Relaxed structures from a DFT study of an N vacancy near the interface of Si3N4 on Si(111)

They can include metastable forms and reference structures, such as a clean host or a free molecule. Learned potentials proposed many of the starting structures, and made any amorphous part.

A periodic cell (H25N82Si172, charge +3), relaxed in r2SCAN:
279
Lattice="11.5491 0 0 0 13.3358 0 -0.9832 0.6514 26.3475" pbc="T T T"
Si 11.178 6.774 0.156
Si 7.401 6.365 0.415
Si 1.557 3.367 0.528
Si 3.631 6.889 0.527
Si 1.821 10.172 0.646
Si 5.681 10.176 0.702
Si 3.512 0.169 0.788
Si 11.258 0.222 0.753
Si 5.163 3.586 0.803
Si 9.315 10.195 0.887
Si 9.355 3.297 1.065
Si 1.604 5.705 1.084
Si 7.493 0.169 1.168
Si 11.34 8.993 1.196
Si 7.472 8.792 1.33
Si 9.417 5.64 1.375
Si 5.435 5.751 1.549
Si 3.695 9.059 1.456
Si 1.614 12.36 1.53
Si 5.478 12.377 1.564
Si 3.412 2.346 1.653
Si 7.233 2.45 1.684
Si 11.332 2.328 1.753
Si 9.432 12.369 1.792
Si 1.648 5.689 3.601
Si 7.445 8.948 3.745
Si 11.322 8.997 3.667
Si 9.37 5.709 3.766
Si 3.631 9.034 3.809
Si 5.497 5.726 3.896
Si 1.636 12.375 3.888
Si 5.483 12.389 3.9
Si 3.523 2.369 3.974
Si 7.345 2.406 4.003
Si 11.294 2.361 4.051
Si 9.421 12.365 4.072
Si 1.683 7.891 4.513
Si 3.538 4.623 4.623
Si 11.304 4.634 4.609
Si 9.405 7.921 4.567
Si 3.578 11.248 4.627
Si 7.425 11.216 4.591
Si 5.458 1.26 4.747
Si 7.448 4.643 4.667
Si 5.527 7.942 4.666
Si 11.332 11.181 4.673
Si 1.651 1.229 4.787
Si 9.316 1.28 4.752
Si 1.684 7.891 6.906
Si 9.373 7.918 6.938
Si 3.571 4.594 7.005
Si 7.451 4.615 7.017
Si 11.281 4.602 6.982
Si 5.514 7.942 7.016
Si -0.239 11.251 7.01
Si 3.591 11.256 6.963
Si 7.409 11.257 6.965
Si 1.664 1.253 7.116
Si 5.499 1.27 7.081
Si 9.325 1.266 7.097
Si -0.24 6.816 7.746
Si 1.691 10.123 7.712
Si 9.357 10.151 7.7
Si 1.644 3.507 7.841
Si 5.536 3.515 7.836
Si 3.602 6.805 7.791
Si 7.444 6.832 7.782
Si 5.505 10.17 7.806
Si -0.274 13.491 7.85
Si 3.606 13.453 7.821
Si 9.36 3.492 7.851
Si 7.405 13.469 7.877
Si 1.685 10.162 10.03
Si 9.346 10.162 10.021
Si -0.244 6.803 10.092
Si 7.411 6.817 10.129
Si 3.627 13.447 10.144
Si 1.634 3.512 10.211
Si 5.569 3.504 10.222
Si 9.338 3.465 10.227
Si 3.62 6.772 10.154
Si 5.494 10.176 10.163
Si -0.267 13.535 10.212
Si 7.393 13.469 10.265
Si -0.246 9.066 10.719
Si 3.615 2.358 10.825
Si 3.564 9.013 10.841
Si 7.455 9.052 10.842
Si 9.358 5.726 10.88
Si 9.374 12.35 10.897
Si 1.692 12.379 10.877
Si 1.683 5.75 11.004
Si -0.278 2.434 11.116
Si 5.552 5.715 11.102
Si 5.479 12.348 11.129
Si 7.448 2.346 11.17
Si -0.288 9.078 13.001
Si 3.608 2.346 13.118
Si 3.468 9.042 13.149
Si 9.334 5.795 13.197
Si 7.394 9.072 13.154
Si 9.37 12.329 13.214
Si 1.672 12.435 13.204
Si 1.765 5.813 13.385
Si -0.296 2.571 13.538
Si 5.581 5.729 13.539
Si 7.467 2.305 13.646
Si 5.401 12.31 13.558
Si 9.373 8.046 13.891
Si -0.188 11.253 13.905
Si 1.68 1.355 14.023
Si 5.438 8.089 14.001
Si 7.456 11.233 14.047
Si 3.646 4.476 14.096
Si 1.534 8.073 14.096
Si -0.248 5.058 14.221
Si 3.399 11.12 14.187
Si 9.561 1.065 14.303
Si 5.331 1.216 14.347
Si 7.63 4.671 14.378
H 7.64 11.026 15.515
N 9.686 8.231 15.602
N 5.4 8.687 15.618
N 0.162 11.225 15.635
N 1.965 1.438 15.723
N 3.52 3.886 15.695
H 7.11 2.216 15.822
N -0.54 5.887 15.821
N 1.046 8.439 15.807
N 3.015 10.451 15.816
N 9.874 13.595 15.852
H 9.347 9.108 15.988
N 4.789 1.242 16.064
N 8.066 4.856 16.07
H 6.155 8.341 16.209
Si 3.341 2.241 16.309
Si -0.416 7.632 16.333
Si 1.345 10.114 16.34
H 1.535 0.776 16.376
Si 9.71 5.037 16.642
Si 4.324 9.568 16.626
H -0.331 3.191 16.663
Si -0.561 12.408 16.667
N 7.142 2.304 16.836
N 10.241 3.407 16.827
Si 8.792 13.382 17.198
Si 7.073 3.989 17.312
Si 3.986 4.407 17.297
N 7.066 13.038 17.263
Si 5.955 1.172 17.38
N 5.59 4.657 17.533
H 3.221 7.638 17.505
H 8.188 7.849 17.548
H 3.542 12.437 17.556
H 1.919 5.404 17.663
N 5.248 10.575 17.653
N 9.69 11.929 17.667
N 0.674 13.073 17.728
N 3.681 8.501 17.787
N 3.239 2.863 17.885
N 1.013 10.415 18.035
Si 6.634 11.518 18.024
N 2.849 5.51 18.052
N 10.852 8.179 18.059
H 0.324 0.571 18.196
N 9.616 5.824 18.172
Si 9.626 2.771 18.288
N 9.422 1.085 18.413
Si 9.291 7.447 18.412
N 7.869 10.373 18.53
N 3.247 12.164 18.489
N 8.158 3.662 18.691
Si 1.584 11.956 18.709
H 10.255 5.44 18.861
N 5.132 1.439 19.014
H 0.173 3.573 19.131
Si 0.099 9.361 19.059
Si 4.472 11.145 19.148
Si 9.262 11.232 19.139
Si 4.437 8.359 19.305
Si 3.739 2.542 19.444
N -0.623 3.024 19.427
N 6.138 8.125 19.403
H 7.37 1.116 19.522
N 5.896 12.066 19.471
Si 7.353 9.281 19.69
Si 2.999 5.57 19.762
Si 8.729 0.7 19.919
H 1.634 1.637 19.925
N 8.497 7.795 20.006
N 10.358 10.182 20.02
N 3.674 7.106 20.134
Si 7.784 4.21 20.24
N 4.147 9.813 20.25
Si 5.593 13.581 20.154
N 4.012 4.149 20.253
N 6.578 5.431 20.312
N 8.621 12.363 20.294
N 1.193 9.024 20.377
N 1.551 11.995 20.441
N 2.415 1.964 20.488
Si 6.869 7.023 20.471
N 1.462 6.138 20.615
H 9.109 7.895 20.822
Si 2.196 7.7 20.854
Si 10.366 3.254 21.001
N 9.19 1.874 21.123
N 9.241 4.581 21.078
Si 5.45 4.415 21.184
N 7.244 9.974 21.226
N 6.724 3.235 21.252
N 4.397 13.008 21.281
Si 1.395 10.518 21.367
N 6.633 0.614 21.53
Si 2.806 12.519 21.625
Si 7.748 11.618 21.708
Si 10.234 10.175 21.803
Si 7.626 1.956 21.92
N 0.277 3.971 21.856
Si 0.594 5.63 22.018
Si 3.816 9.652 22.023
Si 2.083 1.939 22.198
N 6.665 7.377 22.173
N 2.787 10.94 22.333
N 2.792 8.265 22.372
N 0.176 10.541 22.507
Si 6.682 9.014 22.566
N 9.128 11.244 22.605
Si 5.524 13.182 22.574
Si 9.336 4.981 22.736
N 5.056 5.058 22.797
N 10.617 6.188 22.81
N 9.65 8.774 22.838
N 2.459 13.673 22.791
N 6.53 11.92 23.034
H 2.597 5.572 23.069
N 5.132 9.542 23.059
N 0.627 1.921 23.198
N 3.347 2.711 23.213
N 1.684 5.941 23.345
Si 6.368 6.139 23.327
N 7.787 5.151 23.38
Si 0.079 3.504 23.531
N 9.937 3.561 23.546
N 7.864 1.813 23.614
Si 2.043 7.604 23.788
Si 10.536 7.603 23.801
Si 8.944 10.033 23.831
Si 4.349 3.913 23.932
N 5.021 0.71 23.997
Si 3.326 1.104 24.028
N 0.52 8.333 24.108
N 7.33 9.581 24.115
Si 5.95 10.672 24.078
Si 0.263 10.069 24.162
Si 6.436 1.59 24.525
Si 9.188 2.448 24.615
N 5.89 3.28 24.751
Si 0.641 1.67 24.902
Si 7.274 4.578 24.898
N 10.246 10.339 24.901
H 4.006 7.938 24.982
H 2.153 11.198 25.02
N 6.425 6.144 25.149
N 0.658 3.449 25.201
N 3.035 7.716 25.171
H 4.949 12.277 25.249
N 1.212 10.925 25.272
H 10.225 11.288 25.26
N 2.221 0.998 25.396
N 10.427 1.343 25.361
N 3.707 4.394 25.434
H 2.698 4.527 25.375
N 5.031 11.268 25.369
H 7.517 13.305 25.576
H 5.599 3.254 25.748
N 8.413 3.621 25.692
H 8.126 11.3 25.817
N 7.054 0.826 25.872

A periodic cell (H25N82Si172, charge +3), relaxed in r2SCAN:
279
Lattice="11.5491 0 0 0 13.3358 0 -0.9832 0.6514 26.3475" pbc="T T T"
Si 10.977 6.551 0.407
Si 1.596 3.343 0.502
Si 7.358 6.496 0.513
Si 3.529 6.894 0.563
Si 1.746 10.129 0.647
Si 11.2 0.28 0.723
Si 5.244 3.576 0.701
Si 5.65 10.176 0.705
Si 3.467 0.143 0.765
Si 9.28 10.201 0.903
Si 7.469 0.139 1.135
Si 9.29 3.312 1.055
Si 1.543 5.636 1.138
Si 11.248 8.924 1.211
Si 7.436 8.834 1.404
Si 5.365 5.735 1.547
Si 3.651 9.066 1.457
Si 1.542 12.355 1.492
Si 5.443 12.371 1.541
Si 3.468 2.343 1.576
Si 7.208 2.423 1.628
Si 11.309 2.376 1.733
Si 9.231 5.6 1.657
Si 9.417 12.381 1.791
Si 1.615 5.665 3.638
Si 11.28 8.973 3.683
Si 3.599 9.03 3.81
Si 7.414 8.963 3.796
Si 3.533 2.365 3.913
Si 5.464 5.727 3.898
Si 1.601 12.369 3.857
Si 5.458 12.388 3.881
Si 7.353 2.391 3.956
Si 11.279 2.353 4.035
Si 9.304 5.68 3.974
Si 9.399 12.364 4.071
Si 1.655 7.88 4.516
Si 3.52 4.603 4.625
Si 9.366 7.929 4.625
Si 7.399 11.23 4.603
Si 3.549 11.252 4.609
Si 1.652 1.232 4.746
Si 5.46 1.262 4.721
Si 7.369 4.599 4.73
Si 11.286 4.605 4.663
Si 5.493 7.939 4.678
Si 11.307 11.175 4.666
Si 9.306 1.278 4.751
Si 1.663 7.891 6.91
Si 3.569 11.259 6.948
Si 3.553 4.585 7.008
Si 11.268 4.591 7.02
Si 5.489 7.943 7.024
Si 9.352 7.928 6.981
Si -0.257 11.248 7.005
Si 7.388 11.266 6.971
Si 1.657 1.253 7.084
Si 5.487 1.271 7.062
Si 9.314 1.265 7.094
Si 7.407 4.598 7.063
Si 1.675 10.126 7.709
Si 9.336 10.165 7.712
Si -0.255 6.816 7.757
Si 3.581 6.799 7.791
Si 7.416 6.83 7.793
Si 5.483 10.175 7.801
Si -0.279 13.494 7.835
Si 3.594 13.455 7.804
Si 1.634 3.496 7.85
Si 5.501 3.5 7.864
Si 9.337 3.485 7.865
Si 7.389 13.477 7.874
Si 1.675 10.172 10.027
Si 9.334 10.174 10.027
Si -0.25 6.81 10.098
Si 7.396 6.823 10.135
Si 3.618 13.452 10.13
Si 1.628 3.511 10.216
Si 5.546 3.503 10.241
Si 9.326 3.467 10.235
Si 3.609 6.775 10.154
Si 5.48 10.183 10.158
Si -0.272 13.543 10.2
Si 7.381 13.478 10.26
Si -0.257 9.075 10.713
Si 3.599 2.354 10.838
Si 3.553 9.017 10.835
Si 7.442 9.061 10.839
Si 9.349 5.733 10.872
Si 1.686 12.39 10.872
Si 9.366 12.364 10.89
Si 1.675 5.752 11.005
Si -0.285 2.439 11.114
Si 5.539 5.721 11.107
Si 5.468 12.357 11.122
Si 7.434 2.349 11.17
Si -0.289 9.091 12.992
Si 3.598 2.351 13.126
Si 3.468 9.053 13.141
Si 7.39 9.087 13.149
Si 9.338 5.81 13.185
Si 9.368 12.348 13.204
Si 1.671 12.457 13.2
Si 1.771 5.822 13.382
Si -0.298 2.587 13.533
Si 5.585 5.742 13.543
Si 7.458 2.315 13.635
Si 5.398 12.323 13.55
Si 9.37 8.061 13.878
Si -0.19 11.268 13.889
Si 1.673 1.373 14.041
Si 5.436 8.104 14
Si 7.454 11.249 14.037
Si 3.652 4.484 14.092
Si 1.534 8.085 14.082
Si -0.246 5.073 14.209
Si 3.397 11.135 14.172
Si 9.553 1.089 14.283
Si 5.322 1.225 14.348
Si 7.641 4.677 14.358
H 7.636 11.045 15.506
N 9.687 8.244 15.588
N 5.397 8.708 15.616
N 0.163 11.245 15.619
N 1.956 1.468 15.744
N 3.539 3.893 15.691
H 7.094 2.197 15.791
N -0.53 5.902 15.811
N 1.046 8.456 15.792
N 3.014 10.471 15.802
N 9.869 13.628 15.833
N 8.1 4.845 16.044
H 9.346 9.12 15.976
N 4.783 1.25 16.069
H 6.158 8.374 16.205
Si 3.344 2.258 16.324
Si -0.414 7.647 16.315
Si 1.346 10.131 16.319
H 1.524 0.806 16.396
Si 9.734 5.039 16.635
Si 4.316 9.588 16.619
Si -0.569 12.432 16.639
H -0.289 3.203 16.65
N 7.159 2.288 16.804
N 10.283 3.414 16.821
N 7.056 13.046 17.25
Si 8.776 13.402 17.169
Si 7.111 3.975 17.275
Si 4.038 4.418 17.277
Si 5.957 1.18 17.375
N 5.64 4.659 17.511
H 3.246 7.643 17.499
H 8.194 7.847 17.521
H 3.545 12.46 17.543
N 9.671 11.94 17.613
H 2 5.426 17.684
N 5.234 10.595 17.653
N 0.657 13.084 17.72
N 3.673 8.523 17.781
N 3.275 2.895 17.899
N 2.945 5.548 18.032
N 10.85 8.192 18.041
N 1.028 10.424 18.016
Si 6.627 11.529 18.011
H 0.302 0.573 18.2
N 9.62 5.828 18.163
Si 9.658 2.754 18.263
N 9.413 1.078 18.404
Si 9.291 7.451 18.395
N 7.863 10.378 18.494
N 3.245 12.197 18.478
N 8.187 3.642 18.647
Si 1.583 11.972 18.687
H 10.217 5.429 18.879
N 5.157 1.458 19.019
Si 0.104 9.376 19.026
H 0.192 3.534 19.134
Si 4.467 11.179 19.149
Si 9.246 11.255 19.081
Si 4.459 8.395 19.285
N -0.593 2.961 19.412
N 6.149 8.132 19.369
H 7.366 1.131 19.539
Si 3.781 2.575 19.462
N 5.904 12.082 19.466
Si 3.113 5.588 19.739
Si 7.359 9.285 19.66
Si 8.725 0.703 19.915
H 1.675 1.686 19.923
N 8.499 7.816 19.98
N 10.372 10.244 19.96
N 3.731 7.141 20.134
Si 7.799 4.189 20.187
N 4.14 9.836 20.242
Si 5.609 13.597 20.16
N 4.086 4.179 20.289
N 6.627 5.431 20.305
N 8.605 12.363 20.254
N 1.177 9.017 20.367
N 1.548 12.001 20.419
N 2.453 2.003 20.497
N 1.553 6.113 20.524
Si 6.858 7.033 20.468
Si 2.225 7.703 20.808
H 9.105 7.95 20.794
Si 10.386 3.186 20.985
N 9.268 4.532 20.997
N 9.206 1.835 21.151
N 6.777 3.23 21.234
Si 5.531 4.43 21.242
N 7.216 9.986 21.192
Si 1.391 10.53 21.342
N 4.393 13.003 21.258
N 6.64 0.608 21.562
Si 2.797 12.536 21.61
Si 10.217 10.323 21.708
Si 7.697 11.64 21.667
N 0.333 3.916 21.805
Si 0.724 5.552 21.883
Si 7.64 1.961 21.966
Si 3.799 9.664 22.011
N 6.592 7.375 22.148
Si 2.086 1.968 22.208
N 2.766 10.948 22.324
N -0.81 6.246 22.431
N 2.77 8.263 22.354
Si 6.632 9.008 22.517
N 0.151 10.588 22.472
Si 9.443 5.067 22.578
N 9.604 8.841 22.619
N 9.097 11.306 22.571
Si 5.497 13.158 22.574
N 2.443 13.688 22.769
N 5.259 5.008 22.9
N 6.504 11.894 23.013
N 5.099 9.54 23.055
N 0.599 1.913 23.186
H 2.566 5.426 23.243
Si 10.658 7.697 23.212
N 3.341 2.718 23.254
N 1.668 5.902 23.307
Si 6.512 6.164 23.429
Si 0.112 3.515 23.511
N 9.973 3.683 23.487
N 8.166 5.661 23.455
N 7.827 1.927 23.667
Si 2.022 7.564 23.74
Si 8.913 10.036 23.74
N 4.978 0.602 24.007
Si 3.312 1.091 24.031
Si 4.421 3.869 24.009
N 0.458 8.314 23.974
N 7.327 9.561 24.051
Si 0.218 10.078 24.118
Si 5.944 10.652 24.066
Si 6.371 1.544 24.563
Si 9.129 2.673 24.608
N 10.197 10.249 24.837
Si 0.592 1.683 24.893
N 5.609 2.994 24.901
H 3.854 8.082 25.019
H 2.093 11.177 25.025
N 0.655 3.459 25.176
H 6.289 3.669 25.249
Si 8.333 5.692 25.185
N 6.718 6.479 25.217
N 2.934 7.677 25.178
H 4.938 12.236 25.227
H 3.402 5.599 25.325
N 1.165 10.853 25.269
H 10.142 11.16 25.28
N 2.167 0.972 25.378
N 10.35 1.459 25.354
N 3.875 4.706 25.393
N 5.039 11.229 25.374
N 8.492 3.993 25.649
H 7.675 13.326 25.586
H 8.103 11.25 25.817
N 7.079 0.762 25.858

A periodic cell (H25N82Si172, charge -1), relaxed in r2SCAN:
279
Lattice="11.5491 0 0 0 13.3358 0 -0.9832 0.6514 26.3475" pbc="T T T"
Si 11.224 6.803 0.24
Si 7.403 6.507 0.412
Si 1.606 3.369 0.498
Si 3.658 6.913 0.555
Si 5.286 3.593 0.714
Si 1.83 10.229 0.667
Si 5.705 10.191 0.713
Si 3.505 0.193 0.773
Si 11.239 0.257 0.75
Si 9.364 10.207 0.927
Si 9.338 3.237 1.021
Si 1.651 5.705 1.092
Si 7.474 0.143 1.157
Si 9.428 5.606 1.219
Si 11.399 9.022 1.287
Si 7.493 8.838 1.376
Si 3.703 9.087 1.446
Si 5.468 5.756 1.542
Si 1.607 12.406 1.525
Si 3.494 2.387 1.577
Si 7.244 2.43 1.641
Si 5.456 12.38 1.561
Si 11.349 2.355 1.724
Si 9.433 12.393 1.803
Si 1.668 5.699 3.611
Si 9.386 5.743 3.709
Si 11.347 9.037 3.725
Si 7.47 8.982 3.78
Si 3.648 9.057 3.808
Si 3.56 2.391 3.92
Si 5.528 5.743 3.891
Si 1.644 12.407 3.888
Si 5.489 12.409 3.899
Si 7.379 2.421 3.964
Si 11.307 2.39 4.027
Si 9.429 12.391 4.083
Si 1.705 7.901 4.52
Si 3.565 4.632 4.611
Si 7.482 4.657 4.648
Si 11.295 4.659 4.592
Si 9.421 7.929 4.578
Si 7.428 11.245 4.603
Si 3.58 11.27 4.623
Si 5.482 1.288 4.726
Si 9.332 1.308 4.745
Si 5.54 7.957 4.663
Si 11.339 11.221 4.696
Si 1.671 1.27 4.758
Si 1.705 7.909 6.919
Si 9.396 7.945 6.949
Si -0.248 4.621 6.971
Si 3.593 4.609 7.002
Si 7.469 4.632 7.005
Si 5.53 7.96 7.019
Si -0.225 11.28 7.031
Si 3.602 11.279 6.962
Si 7.423 11.283 6.976
Si 1.686 1.281 7.099
Si 5.516 1.293 7.068
Si 9.345 1.291 7.093
Si -0.229 6.828 7.745
Si 1.699 10.144 7.712
Si 9.362 10.173 7.705
Si 1.656 3.527 7.837
Si 5.551 3.531 7.833
Si 9.371 3.513 7.846
Si 3.616 6.814 7.795
Si 7.455 6.847 7.775
Si 5.508 10.188 7.8
Si -0.258 13.522 7.848
Si 3.615 13.475 7.809
Si 7.413 13.496 7.87
Si 1.701 10.181 10.033
Si 9.361 10.183 10.027
Si -0.225 6.819 10.098
Si 7.43 6.834 10.129
Si 3.638 13.471 10.139
Si 1.652 3.529 10.216
Si 5.584 3.522 10.229
Si 9.357 3.488 10.229
Si 3.638 6.788 10.168
Si 5.505 10.193 10.162
Si -0.25 13.558 10.216
Si 7.409 13.493 10.265
Si -0.241 9.08 10.704
Si 3.622 2.374 10.824
Si 3.568 9.027 10.836
Si 7.455 9.069 10.832
Si 9.363 5.743 10.88
Si 1.698 12.397 10.873
Si 9.379 12.369 10.884
Si 1.69 5.761 11.011
Si -0.272 2.453 11.117
Si 5.564 5.728 11.108
Si 5.481 12.367 11.118
Si 7.456 2.363 11.166
Si -0.265 9.089 12.988
Si 3.617 2.367 13.123
Si 3.482 9.048 13.149
Si 7.403 9.09 13.149
Si 9.357 5.819 13.204
Si 9.386 12.353 13.206
Si 1.677 12.456 13.207
Si 1.776 5.813 13.404
Si -0.289 2.586 13.555
Si 5.609 5.738 13.563
Si 5.409 12.329 13.558
Si 7.481 2.328 13.657
Si 9.375 8.069 13.863
Si -0.194 11.26 13.882
Si 1.674 1.373 14.017
Si 5.442 8.093 13.997
Si 7.456 11.253 14.023
Si 3.647 4.492 14.095
Si 1.529 8.069 14.079
Si -0.254 5.054 14.222
Si 3.394 11.127 14.169
Si 9.544 1.079 14.292
Si 5.329 1.228 14.335
Si 7.651 4.675 14.388
H 7.643 11.043 15.491
N 9.698 8.262 15.566
N 5.391 8.688 15.622
N 0.153 11.232 15.621
N 1.965 1.451 15.725
N 3.527 3.891 15.699
H 7.123 2.189 15.827
N -0.544 5.887 15.835
N 1.036 8.436 15.798
N 3.004 10.455 15.807
N 9.857 13.609 15.855
H 9.318 9.105 15.983
N 4.789 1.25 16.064
N 8.108 4.822 16.089
H 6.136 8.336 16.221
Si 3.343 2.248 16.309
Si -0.439 7.638 16.33
Si 1.332 10.109 16.316
H 1.538 0.78 16.37
Si 4.307 9.57 16.621
Si -0.581 12.41 16.648
H -0.288 3.166 16.702
Si 9.744 5.022 16.69
N 7.167 2.268 16.843
N 10.296 3.397 16.903
Si 8.776 13.395 17.2
Si 7.11 3.958 17.319
Si 4.01 4.398 17.298
N 7.056 13.023 17.265
Si 5.949 1.161 17.375
N 5.618 4.616 17.527
H 3.199 7.65 17.506
H 8.276 7.767 17.456
N 5.227 10.582 17.649
H 3.522 12.43 17.554
H 1.952 5.39 17.674
N 9.674 11.931 17.655
N 0.658 13.063 17.717
N 3.66 8.511 17.788
N 3.24 2.867 17.89
N 10.834 8.165 18.047
N 1.004 10.401 18.015
Si 6.627 11.498 18.023
N 2.883 5.506 18.06
H 0.306 0.552 18.199
N 9.648 5.796 18.218
Si 9.658 2.744 18.344
N 9.413 1.061 18.446
Si 9.265 7.413 18.483
N 7.862 10.353 18.518
N 3.227 12.162 18.488
N 8.18 3.629 18.706
Si 1.562 11.938 18.69
H 10.227 5.39 18.944
N 5.117 1.433 19.004
Si 0.091 9.333 19.025
Si 9.24 11.223 19.115
Si 4.461 11.151 19.152
H 0.159 3.538 19.256
Si 4.434 8.361 19.303
N 6.108 8.111 19.389
H 7.339 1.079 19.526
Si 3.739 2.552 19.454
N -0.614 2.942 19.521
N 5.893 12.06 19.466
Si 7.403 9.189 19.653
Si 3.03 5.559 19.773
Si 8.693 0.68 19.942
H 1.629 1.667 19.915
N 8.481 7.784 19.983
N 10.371 10.2 19.99
N 3.663 7.111 20.128
Si 5.558 13.573 20.143
Si 7.808 4.207 20.247
N 4.117 9.821 20.243
N 4.043 4.15 20.273
N 6.604 5.421 20.307
N 8.596 12.334 20.302
Si 6.929 7.019 20.443
N 1.179 8.996 20.353
N 1.505 11.965 20.421
N 2.408 1.98 20.49
N 1.483 6.1 20.627
Si 2.187 7.679 20.843
Si 10.344 3.187 21.096
N 9.278 4.573 21.069
N 9.144 1.826 21.165
Si 5.492 4.42 21.221
N 7.213 9.923 21.193
N 4.352 12.932 21.234
N 6.762 3.245 21.268
Si 1.379 10.483 21.34
N 6.533 0.646 21.529
Si 2.754 12.509 21.6
Si 10.248 10.178 21.735
Si 7.723 11.534 21.673
N 0.329 3.929 21.894
Si 7.574 1.934 21.966
Si 3.786 9.668 22.003
Si 0.676 5.584 22.059
N 6.588 7.349 22.147
Si 2.03 1.953 22.208
H 9.054 8.065 22.269
N 2.739 10.936 22.326
N 2.782 8.274 22.352
Si 6.588 8.975 22.514
N 0.161 10.467 22.496
Si 5.471 13.116 22.538
N 9.115 11.149 22.57
Si 9.388 5.016 22.704
N 2.395 13.661 22.749
N 5.135 4.987 22.856
N -0.82 6.145 22.868
N 9.668 8.641 22.851
N 5.086 9.566 23.048
N 6.538 11.89 22.984
H 2.701 5.566 23.093
N 0.554 1.859 23.197
N 3.296 2.671 23.24
N 1.784 5.935 23.352
Si 6.404 6.12 23.395
Si 0.037 3.45 23.545
N 9.889 3.507 23.454
N 7.98 5.44 23.457
N 7.777 1.752 23.648
Si 2.099 7.598 23.785
Si 8.906 9.968 23.809
Si 3.276 1.05 24.009
Si 4.366 3.829 23.989
Si 10.625 7.482 23.976
N 4.924 13.855 23.981
N 0.574 8.312 24.132
N 7.302 9.534 24.063
Si 5.954 10.657 24.059
Si 0.278 10.03 24.163
Si 6.317 1.455 24.55
Si 9.062 2.494 24.602
N 5.571 2.926 24.828
N 10.229 10.201 24.843
Si 0.57 1.626 24.904
H 4.066 7.861 25.004
H 2.036 11.365 24.98
N 6.504 6.443 25.121
N 0.612 3.417 25.186
H 6.268 3.564 25.209
Si 8.106 5.476 25.215
N 3.079 7.706 25.18
H 4.945 12.244 25.212
H 3.297 5.483 25.331
N 1.154 10.959 25.265
H 10.187 11.11 25.289
N 2.163 0.945 25.379
N 10.348 1.348 25.355
N 3.844 4.634 25.399
N 5.077 11.243 25.375
N 8.357 3.72 25.626
H 7.584 13.226 25.607
H 8.197 11.253 25.83
N 6.994 0.672 25.86
